Relaxed point defects in LiAlSi2As4 (I-4)

Each is one defect in a periodic cell, named by the atoms that it adds and removes. Nearby atoms may have rearranged, and its site needn't be the most stable one. Unless it was free, the lattice is the bulk crystal's, which may come from another functional.

Cu in place of one Li atom (Al6As24CuLi5Si12, charge +2), relaxed in r2SCAN:
48
Lattice="2.8183 -8.455 -5.4375 2.8183 8.455 -5.4375 8.455 -2.8183 5.4375" pbc="T T T"
Al 5.649 -2.826 -8.14
Si 8.444 -0.02 -8.134
Al 5.616 2.822 -8.148
As 4.218 -4.315 -6.775
As 7.039 -1.325 -6.756
As 4.234 1.322 -6.764
Si 5.62 -5.654 -5.42
Li 8.428 -2.847 -5.414
Si 5.63 0 -5.393
Si 11.289 -0.031 -5.38
Si 5.599 5.67 -5.377
As 4.255 -7.106 -4.136
As 6.94 -4.239 -4.085
As 12.657 -4.174 -4.136
As 9.938 -1.456 -4.109
As 4.288 -1.44 -4.114
As 6.981 1.439 -4.117
As 4.288 4.204 -4.106
Al 8.475 -5.641 -2.724
Si 5.624 -2.81 -2.709
Si 11.282 -2.81 -2.697
Al 2.825 0.027 -2.738
Al 8.453 0.002 -2.727
Si 5.644 2.822 -2.712
Si 11.241 2.832 -2.728
Al 8.455 5.604 -2.739
As 9.907 -9.831 -1.351
As 7.093 -7.171 -1.355
As 9.864 1.503 -1.355
As 4.174 -4.088 -1.348
As 9.874 -4.142 -1.347
As 7.043 -1.489 -1.348
As 1.358 -1.425 -1.344
As 4.233 1.502 -1.345
As 7.038 4.151 -1.334
Li 5.617 -5.642 -0.064
Li 11.262 -5.639 -0.013
Si 8.454 -2.813 0.003
Li 5.644 0.014 -0.009
Li 11.27 0.017 -0.021
Si 8.469 2.828 0.016
Cu 11.261 5.638 -0.007
As 9.797 -7.018 1.334
As 7.108 -4.26 1.276
As 4.159 -1.369 1.333
As 9.8 -1.384 1.297
As 7.138 1.393 1.32
Si 8.482 -0.009 2.713

Cu in place of one Li atom (Al16As64CuLi15Si32), relaxed in r2SCAN:
128
Lattice="0 -11.2733 -10.8749 -11.2733 0 -10.8749 11.2733 0 -10.8749" pbc="T T T"
Si -2.801 -11.269 -29.909
As -1.423 -9.942 -28.512
Li -2.82 -8.451 -27.177
Li 2.818 -8.45 -27.178
As -4.31 -9.852 -25.854
As 1.328 -9.851 -25.854
As -1.324 -7.056 -25.851
Si 0.002 -8.455 -24.464
Si 5.64 -8.457 -24.465
Al 2.814 -5.634 -24.466
As -7.034 -9.787 -23.086
As -1.398 -9.782 -23.084
As 4.24 -9.782 -23.083
As -4.247 -7.121 -23.076
As 1.395 -7.125 -23.081
As -1.395 -4.141 -23.087
Si -2.82 -8.454 -21.751
Li -0.002 -11.272 -21.746
Li 5.636 -11.271 -21.744
Si 2.819 -8.454 -21.75
Si 8.474 -8.473 -21.74
Li -5.639 -5.636 -21.715
Li -0.003 -5.633 -21.747
Si 2.798 -2.801 -21.739
As -9.837 -9.916 -20.447
As -4.145 -9.877 -20.419
As 1.494 -9.878 -20.419
As 7.134 -9.881 -20.415
As -7.156 -7.061 -20.418
As -1.492 -7.033 -20.42
As 4.148 -7.03 -20.422
As -4.118 -4.216 -20.418
As 1.489 -4.243 -20.415
As -1.436 -1.358 -20.449
Al -5.643 -8.461 -19.031
Al 0 -8.456 -19.032
Al 5.637 -8.455 -19.031
Al 11.264 -8.46 -19.03
Si -8.459 -5.641 -19.029
Si -2.813 -5.634 -19.029
Si 2.821 -5.637 -19.027
Si 8.453 -5.636 -19.027
Al 0.007 -2.815 -19.029
Al 5.635 -2.819 -19.03
Si 2.802 -0.005 -19.033
As -4.221 -6.962 -17.656
As -7.055 -4.31 -17.654
As -4.206 -1.33 -17.652
As -7.07 -9.943 -17.649
As -1.423 -9.942 -17.647
As 4.217 -9.946 -17.647
As -9.853 -6.967 -17.646
As 1.421 -6.967 -17.648
As 7.057 -6.966 -17.646
As -1.423 -4.306 -17.643
As 4.213 -4.307 -17.643
As 1.419 -1.33 -17.638
Li -2.824 -8.45 -16.315
Li 2.818 -8.455 -16.312
Si -5.638 -5.637 -16.313
Si 0 -5.642 -16.309
Si 5.636 -5.637 -16.313
Li -2.823 -2.821 -16.304
Li 2.816 -2.82 -16.302
Li 8.45 -2.815 -16.311
Si -5.633 -0.002 -16.314
Si -0.002 0 -16.307
Si 5.632 0 -16.314
As 1.327 -9.853 -14.986
As -4.309 -9.85 -14.983
As -6.961 -7.056 -14.974
As -1.328 -7.07 -14.976
As 4.31 -7.06 -14.982
As -9.944 -4.206 -14.977
As -4.313 -4.219 -14.975
As 1.325 -4.22 -14.977
As 6.964 -4.216 -14.982
As -6.965 -1.425 -14.982
As -1.328 -1.424 -14.978
As 4.31 -1.424 -14.977
Al 2.814 -11.268 -13.591
Si 0.004 -8.47 -13.583
Si 5.636 -8.454 -13.59
Al -2.816 -5.641 -13.592
Al 2.82 -5.64 -13.59
Al 8.453 -5.636 -13.589
Si -5.64 -2.817 -13.59
Si 0 -2.82 -13.589
Si 5.639 -2.822 -13.59
Al -2.82 -0.001 -13.59
Al 2.818 0 -13.59
Al 8.456 -0.007 -13.591
As -1.365 -9.834 -12.179
As -4.22 -7.145 -12.207
As 1.393 -7.13 -12.21
As 4.245 -4.153 -12.203
As -7.056 -4.127 -12.209
As -1.399 -4.148 -12.209
As -4.243 -1.49 -12.206
As 1.396 -1.491 -12.207
As 7.032 -1.487 -12.208
As -9.91 -1.441 -12.177
Si 2.796 -8.48 -10.884
Li -5.639 -5.635 -10.89
Li -0.002 -5.637 -10.873
Si -2.82 -2.819 -10.875
Si 2.819 -2.82 -10.877
Si 8.477 -2.795 -10.883
Li -5.64 0 -10.868
As -1.49 -7.031 -9.541
As -4.148 -4.244 -9.546
As 1.492 -4.242 -9.545
As -7.134 -1.394 -9.539
As -1.493 -1.397 -9.545
As 4.145 -1.398 -9.545
Al -0.001 -2.819 -8.157
Al 5.641 -2.815 -8.157
Si -2.818 0 -8.154
Si 2.82 -0.002 -8.155
As -1.423 -4.305 -6.771
As -4.219 -1.326 -6.774
As 1.421 -1.33 -6.775
Si -0.001 -5.632 -5.436
Li 2.82 -2.82 -5.441
Si 0 0 -5.443
As -1.327 -1.421 -4.111
Si -0.003 -2.805 -2.711
Cu 0.001 0 -0.006

Cu in place of one Li atom (Al16As64CuLi15Si32, charge +1, atomic moments summing to 0.6 μB), relaxed in r2SCAN:
128
Lattice="0 -11.2733 -10.8749 -11.2733 0 -10.8749 11.2733 0 -10.8749" pbc="T T T"
As -1.427 -9.94 -28.494
Li 2.816 -8.453 -27.165
Li -2.823 -8.448 -27.166
As -4.307 -9.855 -25.843
As 1.326 -9.856 -25.842
As -1.322 -7.058 -25.842
Si 0.002 -8.457 -24.457
Si 5.637 -8.456 -24.461
Al -2.821 -5.642 -24.461
Al 2.813 -5.635 -24.456
As -7.028 -9.798 -23.086
As -1.397 -9.784 -23.075
As 4.243 -9.783 -23.076
As -4.253 -7.118 -23.063
As 1.394 -7.125 -23.073
As -1.381 -4.144 -23.089
Si 2.819 -8.456 -21.75
Li 5.634 -11.271 -21.738
Si -2.82 -8.455 -21.748
Si 8.473 -8.473 -21.733
Li -5.639 -5.637 -21.692
Li -0.002 -5.636 -21.741
Si 2.799 -2.805 -21.734
As -9.847 -9.919 -20.419
As -4.144 -9.879 -20.414
As 1.495 -9.876 -20.412
As 7.128 -9.879 -20.408
As -7.174 -7.088 -20.405
As -1.49 -7.035 -20.416
As 4.148 -7.034 -20.418
As -4.101 -4.19 -20.403
As 1.49 -4.247 -20.407
As -1.427 -1.358 -20.419
Si 8.469 -11.256 -19.027
Al -5.638 -8.471 -19.024
Al 0 -8.456 -19.03
Al 5.634 -8.454 -19.025
Al 11.248 -8.454 -19.016
Si -2.806 -5.635 -19.027
Si 2.824 -5.643 -19.025
Si 8.449 -5.634 -19.024
Al 0.021 -2.824 -19.014
Al 5.636 -2.824 -19.023
Si 2.803 -0.022 -19.026
As -4.22 -6.96 -17.654
As -7.057 -4.315 -17.653
As -7.077 -9.945 -17.639
As -1.429 -9.939 -17.647
As 4.216 -9.949 -17.64
As -9.851 -6.973 -17.634
As 1.421 -6.969 -17.641
As 7.06 -6.969 -17.64
As -1.426 -4.303 -17.63
As 4.21 -4.308 -17.637
As -4.199 -1.33 -17.642
As 1.423 -1.335 -17.62
Li 2.819 -8.457 -16.308
Li -2.827 -8.45 -16.314
Si -5.638 -5.638 -16.311
Si 0.001 -5.644 -16.304
Si 5.636 -5.639 -16.316
Si 11.271 -5.633 -16.306
Li -8.451 -2.823 -16.315
Li -2.822 -2.82 -16.29
Li 2.819 -2.825 -16.29
Li 8.449 -2.817 -16.308
Si -5.632 -0.001 -16.31
Si -0.002 -0.002 -16.301
Si 5.63 -0.004 -16.31
As 1.324 -9.866 -14.985
As -4.314 -9.844 -14.981
As -6.963 -7.054 -14.966
As -1.337 -7.069 -14.971
As 4.308 -7.057 -14.973
As -9.937 -4.209 -14.973
As -4.312 -4.224 -14.967
As 1.323 -4.22 -14.967
As 6.966 -4.222 -14.974
As -6.961 -1.433 -14.979
As -1.327 -1.421 -14.965
As 4.307 -1.423 -14.966
Si 0.003 -8.472 -13.597
Si 5.637 -8.453 -13.591
Al -2.817 -5.642 -13.581
Al 2.82 -5.636 -13.586
Si -5.638 -2.821 -13.586
Si -0.001 -2.821 -13.582
Si 5.638 -2.826 -13.591
Al -2.821 -0.002 -13.579
Al 2.817 -0.002 -13.579
Al 8.448 -0.004 -13.599
As -1.367 -9.833 -12.17
As -4.221 -7.149 -12.198
As 1.379 -7.13 -12.212
As 4.251 -4.157 -12.19
As -7.055 -4.127 -12.201
As -1.398 -4.149 -12.201
As -4.247 -1.492 -12.199
As 1.393 -1.491 -12.198
As 7.027 -1.479 -12.209
As -9.909 -1.443 -12.168
Si 2.783 -8.493 -10.912
Li -5.639 -5.637 -10.887
Li -0.004 -5.636 -10.867
Si -2.82 -2.819 -10.875
Si 2.819 -2.822 -10.874
Si 8.489 -2.785 -10.91
Li -5.639 -0.003 -10.86
Li -0.002 0.001 -10.863
As -1.492 -7.029 -9.534
As -4.149 -4.242 -9.542
As 1.491 -4.243 -9.542
As -7.13 -1.4 -9.533
As -1.495 -1.401 -9.538
As 4.144 -1.398 -9.541
Si 2.806 -5.643 -8.153
Al -0.002 -2.822 -8.156
Si -2.819 -0.002 -8.154
Si 2.82 -0.002 -8.154
Al 5.635 -2.806 -8.149
As -1.424 -4.306 -6.764
As -4.218 -1.327 -6.768
As 1.427 -1.337 -6.776
Si 0.001 -0.002 -5.464
As -1.324 -1.411 -4.109
Si -0.002 -2.806 -2.722
Al 2.821 0 -2.724
Cu -0.003 0 -0.005
